Relaxed crystal structures

Fe6CoPt (R-3m), relaxed in r2SCAN:
{"group": "R-3m", "cell": {"a": 4.105, "c": 20.119}, "sites": [["Co", "3a", 0, 0, 0], ["Pt", "3b", 0, 0, 0.5], ["Fe", "6c", 0, 0, 0.1207], ["Fe", "6c", 0, 0, 0.2504], ["Fe", "6c", 0, 0, 0.3714]]}

Fe5CoGe2 (Pn-3m), relaxed in r2SCAN:
{"group": "Pn-3m", "origin": 1, "cell": {"a": 5.734}, "sites": [["Co", "2a", 0, 0, 0], ["Ge", "4b", 0.25, 0.25, 0.25], ["Fe", "4c", 0.75, 0.75, 0.75], ["Fe", "6d", 0, 0.5, 0.5]]}

MnFe5Ge2 (I4/mmm), relaxed in r2SCAN:
{"group": "I4/mmm", "cell": {"a": 5.137, "c": 7.409}, "sites": [["Mn", "2a", 0, 0, 0], ["Fe", "2b", 0, 0, 0.5], ["Ge", "4c", 0, 0.5, 0], ["Fe", "8f", 0.25, 0.25, 0.25]]}

Fe5CoGa2 (Pn-3m), relaxed in r2SCAN:
{"group": "Pn-3m", "origin": 1, "cell": {"a": 5.768}, "sites": [["Co", "2a", 0, 0, 0], ["Ga", "4b", 0.25, 0.25, 0.25], ["Fe", "4c", 0.75, 0.75, 0.75], ["Fe", "6d", 0, 0.5, 0.5]]}

Fe4CoPd3 (Im-3m), relaxed in r2SCAN:
{"group": "Im-3m", "cell": {"a": 5.993}, "sites": [["Co", "2a", 0, 0, 0], ["Pd", "6b", 0, 0.5, 0.5], ["Fe", "8c", 0.25, 0.25, 0.25]]}

Fe5CoPt2 (R-3m), relaxed in r2SCAN:
{"group": "R-3m", "cell": {"a": 4.187, "c": 20.525}, "sites": [["Co", "3a", 0, 0, 0], ["Fe", "3b", 0, 0, 0.5], ["Fe", "6c", 0, 0, 0.1255], ["Pt", "6c", 0, 0, 0.2513], ["Fe", "6c", 0, 0, 0.3757]]}

Fe9Co3Pt4 (Pm-3m), relaxed in r2SCAN:
{"group": "Pm-3m", "cell": {"a": 5.92}, "sites": [["Pt", "1a", 0, 0, 0], ["Pt", "3c", 0, 0.5, 0.5], ["Fe", "1b", 0.5, 0.5, 0.5], ["Co", "3d", 0.5, 0, 0], ["Fe", "8g", 0.2498, 0.2498, 0.2498]]}
